Relaxed crystal structures

Hg2GeSe4 (I-4), relaxed in PBE:
{"group": "I-4", "cell": {"a": 5.816, "c": 11.675}, "sites": [["Hg", "2a", 0, 0, 0], ["Hg", "2c", 0, 0.5, 0.25], ["Ge", "2b", 0, 0, 0.5], ["Se", "8g", 0.1943, 0.2581, 0.6298]]}

HgAl2Se4 (I-4), relaxed in PBE:
{"group": "I-4", "cell": {"a": 5.871, "c": 10.908}, "sites": [["Hg", "2a", 0, 0, 0], ["Al", "2c", 0, 0.5, 0.25], ["Al", "2b", 0, 0, 0.5], ["Se", "8g", 0.2274, 0.2308, 0.6381]]}

BaHgGeSe4 (I-4), relaxed in PBE:
{"group": "I-4", "cell": {"a": 7.154, "c": 8.516}, "sites": [["Ba", "2a", 0, 0, 0], ["Hg", "2c", 0, 0.5, 0.25], ["Ge", "2b", 0, 0, 0.5], ["Se", "8g", 0.1887, 0.1968, 0.6626]]}

LiBaNbSe4 (I-4), relaxed in PBE:
{"group": "I-4", "cell": {"a": 7.185, "c": 8.431}, "sites": [["Ba", "2a", 0, 0, 0], ["Li", "2c", 0, 0.5, 0.25], ["Nb", "2b", 0, 0, 0.5], ["Se", "8g", 0.1989, 0.1869, 0.6679]]}

LiBaNbS4 (I-4), relaxed in PBE:
{"group": "I-4", "cell": {"a": 6.865, "c": 8.188}, "sites": [["Ba", "2a", 0, 0, 0], ["Li", "2c", 0, 0.5, 0.25], ["Nb", "2b", 0, 0, 0.5], ["S", "8g", 0.2016, 0.1798, 0.6641]]}

LiBaVS4 (I-4), relaxed in PBE:
{"group": "I-4", "cell": {"a": 6.77, "c": 8.014}, "sites": [["Ba", "2a", 0, 0, 0], ["Li", "2c", 0, 0.5, 0.25], ["V", "2b", 0, 0, 0.5], ["S", "8g", 0.194, 0.172, 0.6574]]}

BaMgTiS4 (I-4), relaxed in PBE:
{"group": "I-4", "cell": {"a": 6.85, "c": 8.21}, "sites": [["Ba", "2a", 0, 0, 0], ["Mg", "2c", 0, 0.5, 0.25], ["Ti", "2b", 0, 0, 0.5], ["S", "8g", 0.2061, 0.1785, 0.6589]]}

BaCdTiS4 (I-4), relaxed in PBE:
{"group": "I-4", "cell": {"a": 6.9, "c": 8.213}, "sites": [["Ba", "2a", 0, 0, 0], ["Cd", "2c", 0, 0.5, 0.25], ["Ti", "2b", 0, 0, 0.5], ["S", "8g", 0.1962, 0.1867, 0.6592]]}

KBaVS4 (I-4), relaxed in PBE:
{"group": "I-4", "cell": {"a": 7.393, "c": 7.688}, "sites": [["Ba", "2a", 0, 0, 0], ["K", "2c", 0, 0.5, 0.25], ["V", "2b", 0, 0, 0.5], ["S", "8g", 0.1425, 0.1935, 0.6603]]}

NaBaVS4 (I-4), relaxed in PBE:
{"group": "I-4", "cell": {"a": 6.992, "c": 7.874}, "sites": [["Ba", "2a", 0, 0, 0], ["Na", "2c", 0, 0.5, 0.25], ["V", "2b", 0, 0, 0.5], ["S", "8g", 0.1681, 0.1889, 0.6581]]}

LiSrVS4 (I-4), relaxed in PBE:
{"group": "I-4", "cell": {"a": 6.64, "c": 7.635}, "sites": [["Sr", "2a", 0, 0, 0], ["Li", "2c", 0, 0.5, 0.25], ["V", "2b", 0, 0, 0.5], ["S", "8g", 0.1911, 0.1848, 0.6634]]}

LiSrNbS4 (I-4), relaxed in PBE:
{"group": "I-4", "cell": {"a": 6.741, "c": 7.808}, "sites": [["Sr", "2a", 0, 0, 0], ["Li", "2c", 0, 0.5, 0.25], ["Nb", "2b", 0, 0, 0.5], ["S", "8g", 0.1997, 0.1914, 0.6702]]}
